Relaxed structures: Im-3m Na(110) on P63/mmc Ti3AlC2(0001)

5 cells of Na(110) on 8 of Ti3AlC2(0001), with [1-10] along [11-20]; the film is strained by +3.7% and +1.6% in the plane and −1.6% along its normal. The learned potential PET-MAD placed the film on the substrate, for up to three pairs of terminations. DFT then relaxed up to 6 Å on each side of the interface, with the rest of the substrate held and the rest of the film rigid, and the same atoms of each slab alone.

The interface (Al16C32Na20Ti48), relaxed in r2SCAN+rVV10:
116
Lattice="-6.1339 0 0 3.0669 -10.6242 0 0 0 40.96" pbc="T T F"
Al -1.53 -7.97 6.522
Al 1.537 -7.97 6.522
Al -3.063 -5.314 6.522
Al 0.004 -5.314 6.522
Al -4.597 -2.658 6.522
Al -1.53 -2.658 6.522
Al -6.13 -0.002 6.522
Al -3.063 -0.002 6.522
Ti -3.068 -8.854 8.762
Ti -0.001 -8.854 8.762
Ti -1.535 -6.198 8.762
Ti 1.532 -6.198 8.762
Ti -3.068 -3.542 8.762
Ti -0.001 -3.542 8.762
Ti -4.602 -0.886 8.762
Ti -1.535 -0.886 8.762
C -1.534 -9.74 9.85
C 1.533 -9.74 9.85
C -3.068 -7.084 9.85
C -0.001 -7.084 9.85
C -4.601 -4.428 9.85
C -1.534 -4.428 9.85
C -3.068 -1.772 9.85
C -0.001 -1.772 9.85
Ti -1.535 -7.968 11.13
Ti 1.532 -7.968 11.13
Ti -3.069 -5.312 11.13
Ti -0.002 -5.312 11.13
Ti -4.602 -2.656 11.13
Ti -1.535 -2.656 11.13
Ti -3.069 0 11.13
Ti -0.002 0 11.13
C -3.067 -8.854 12.419
C 0 -8.854 12.419
C -1.534 -6.197 12.419
C 1.533 -6.197 12.419
C -3.067 -3.541 12.419
C 0 -3.541 12.419
C -4.6 -0.885 12.419
C -1.533 -0.885 12.419
Ti -1.533 -9.739 13.498
Ti 1.534 -9.739 13.498
Ti -3.067 -7.083 13.498
Ti 0 -7.083 13.498
Ti -4.6 -4.427 13.498
Ti -1.534 -4.427 13.498
Ti -3.067 -1.771 13.498
Ti 0 -1.771 13.498
Al -1.533 -7.968 15.778
Al 1.534 -7.968 15.778
Al -3.067 -5.312 15.778
Al 0 -5.312 15.778
Al -4.6 -2.656 15.778
Al -1.533 -2.656 15.778
Al -3.067 0 15.778
Al 0 0 15.778
Ti -1.533 -9.739 18.059
Ti 1.534 -9.739 18.059
Ti -3.067 -7.083 18.059
Ti 0 -7.083 18.059
Ti -4.6 -4.427 18.059
Ti -1.534 -4.427 18.059
Ti -3.067 -1.771 18.059
Ti 0 -1.771 18.059
C -3.066 -8.852 19.135
C 0.001 -8.852 19.136
C -1.532 -6.196 19.136
C 1.535 -6.196 19.136
C -3.066 -3.54 19.136
C 0.001 -3.539 19.136
C -4.599 -0.884 19.136
C -1.532 -0.884 19.135
Ti -3.063 -10.622 20.411
Ti -1.532 -7.969 20.41
Ti 1.534 -7.965 20.412
Ti -3.066 -5.31 20.414
Ti 0.003 -5.312 20.41
Ti -4.597 -2.655 20.414
Ti -1.534 -2.655 20.41
Ti -3.067 0 20.412
C -1.535 -9.742 21.74
C 1.536 -9.737 21.728
C -3.065 -7.081 21.731
C 0.006 -7.085 21.735
C -4.598 -4.425 21.736
C -1.535 -4.429 21.733
C -3.062 -1.771 21.739
C 0.003 -1.771 21.731
Ti 0.002 -8.859 22.764
Ti -3.074 -8.842 22.763
Ti -1.523 -6.203 22.755
Ti 1.544 -6.188 22.771
Ti -3.064 -3.538 22.78
Ti -0.008 -3.539 22.751
Ti -4.596 -0.89 22.776
Ti -1.518 -0.875 22.753
Na -2.214 -9.834 25.707
Na 0.834 -7.617 25.704
Na -2.273 -5.412 25.726
Na 0.878 -3.375 25.748
Na -2.3 -1.352 25.744
Na -2.21 -7.633 28.75
Na 0.856 -9.768 28.763
Na 0.858 -5.507 28.785
Na -2.209 -3.386 28.819
Na -5.278 -1.27 28.798
Na -2.224 -9.761 31.816
Na 0.843 -7.637 31.816
Na -2.224 -5.512 31.816
Na 0.843 -3.387 31.816
Na -2.224 -1.262 31.816
Na 0.843 -9.758 34.723
Na -2.224 -7.633 34.723
Na 0.843 -5.508 34.723
Na -2.224 -3.383 34.723
Na -5.291 -1.258 34.723

The strained slab of Im-3m Na(110) alone (Na20), relaxed in r2SCAN+rVV10:
20
Lattice="-6.1339 0 0 3.0669 -10.6242 0 0 0 22.4" pbc="T T F"
Na -2.205 -9.754 6.861
Na 0.86 -7.623 6.854
Na -2.21 -5.504 6.855
Na 0.859 -3.385 6.857
Na -2.211 -1.249 6.862
Na 0.854 -9.749 9.726
Na -2.217 -7.618 9.724
Na 0.852 -5.497 9.715
Na -2.219 -3.375 9.721
Na -5.285 -1.254 9.721
Na -2.226 -9.745 12.639
Na 0.841 -7.62 12.639
Na -2.226 -5.495 12.639
Na 0.841 -3.37 12.639
Na -2.226 -1.246 12.639
Na 0.841 -9.741 15.546
Na -2.226 -7.616 15.546
Na 0.841 -5.491 15.546
Na -2.226 -3.366 15.546
Na -5.293 -1.242 15.546

The interface (Al16C32Na20Ti48), relaxed in r2SCAN+rVV10:
116
Lattice="-6.1339 0 0 3.0669 -10.6242 0 0 0 40.96" pbc="T T F"
Ti -1.535 -9.738 6.657
Ti 1.532 -9.738 6.657
Ti -3.068 -7.082 6.657
Ti -0.001 -7.082 6.657
Ti -4.602 -4.426 6.657
Ti -1.535 -4.426 6.657
Ti -3.068 -1.77 6.657
Ti -0.001 -1.77 6.657
C -3.067 -8.853 7.696
C 0 -8.853 7.696
C -1.534 -6.197 7.696
C 1.533 -6.197 7.696
C -3.067 -3.541 7.696
C 0 -3.541 7.696
C -4.601 -0.885 7.696
C -1.534 -0.885 7.696
Ti -0.002 -10.623 9.014
Ti 3.065 -10.623 9.014
Ti -1.535 -7.967 9.014
Ti 1.532 -7.967 9.014
Ti -3.069 -5.311 9.014
Ti -0.002 -5.311 9.014
Ti -4.602 -2.655 9.014
Ti -1.535 -2.655 9.014
C -1.532 -9.739 10.292
C 1.534 -9.739 10.292
C -3.066 -7.083 10.292
C 0.001 -7.083 10.292
C -4.599 -4.426 10.292
C -1.532 -4.426 10.292
C -3.066 -1.77 10.292
C 0.001 -1.77 10.292
Ti -3.067 -8.854 11.365
Ti 0 -8.854 11.365
Ti -1.534 -6.197 11.365
Ti 1.533 -6.197 11.365
Ti -3.067 -3.541 11.365
Ti 0 -3.541 11.365
Ti -4.6 -0.885 11.365
Ti -1.533 -0.885 11.365
Al -1.533 -7.968 13.645
Al 1.534 -7.968 13.645
Al -3.067 -5.312 13.645
Al 0 -5.312 13.645
Al -4.6 -2.656 13.645
Al -1.533 -2.656 13.645
Al -3.067 0 13.645
Al 0 0 13.645
Ti -3.067 -8.854 15.926
Ti 0 -8.854 15.926
Ti -1.534 -6.197 15.926
Ti 1.533 -6.197 15.926
Ti -3.067 -3.541 15.926
Ti 0 -3.541 15.926
Ti -4.6 -0.885 15.926
Ti -1.533 -0.885 15.926
C -1.533 -9.739 17.004
C 1.534 -9.739 17.004
C -3.067 -7.083 17.004
C 0 -7.083 17.004
C -4.6 -4.427 17.004
C -1.534 -4.427 17.004
C -3.067 -1.771 17.004
C 0 -1.771 17.004
Ti 0 -10.621 18.294
Ti -1.532 -7.97 18.294
Ti 1.53 -7.965 18.296
Ti -3.071 -5.313 18.293
Ti 0.004 -5.311 18.297
Ti -4.605 -2.657 18.296
Ti -1.533 -2.655 18.292
Ti -0.001 -0.002 18.296
C -3.06 -8.857 19.572
C 0.001 -8.846 19.584
C -1.538 -6.199 19.567
C 1.529 -6.193 19.589
C -3.068 -3.54 19.568
C 0.008 -3.541 19.584
C -4.612 -0.888 19.576
C -1.535 -0.879 19.575
Ti -1.533 -4.433 20.64
Ti -3.082 -1.768 20.641
Ti -1.528 -9.751 20.663
Ti 1.547 -9.728 20.657
Ti -3.071 -7.096 20.651
Ti -0.024 -7.07 20.672
Ti -4.58 -4.42 20.681
Ti -0.022 -1.773 20.674
Al -1.574 -8.105 22.933
Al 1.425 -7.853 22.897
Al -2.894 -5.476 22.887
Al 0.053 -5.127 22.936
Al -1.739 -2.755 22.852
Al -2.886 -0.016 22.86
Al -4.638 -2.538 22.955
Al -6.113 -0.015 22.963
Na -3.88 -4.305 25.638
Na 2.384 -8.785 25.697
Na -0.724 -6.596 25.657
Na -0.647 -2.148 25.671
Na -3.938 -0.183 25.729
Na -0.74 -8.658 28.633
Na -3.809 -6.527 28.572
Na -0.738 -4.393 28.58
Na -3.806 -2.284 28.639
Na -0.741 -0.161 28.663
Na 2.321 -8.653 31.672
Na -0.746 -6.528 31.672
Na -3.813 -4.404 31.672
Na -0.746 -2.279 31.672
Na -3.813 -0.154 31.672
Na -0.746 -8.649 34.579
Na -3.813 -6.524 34.579
Na -0.746 -4.399 34.579
Na -3.813 -2.275 34.579
Na -0.746 -0.15 34.579
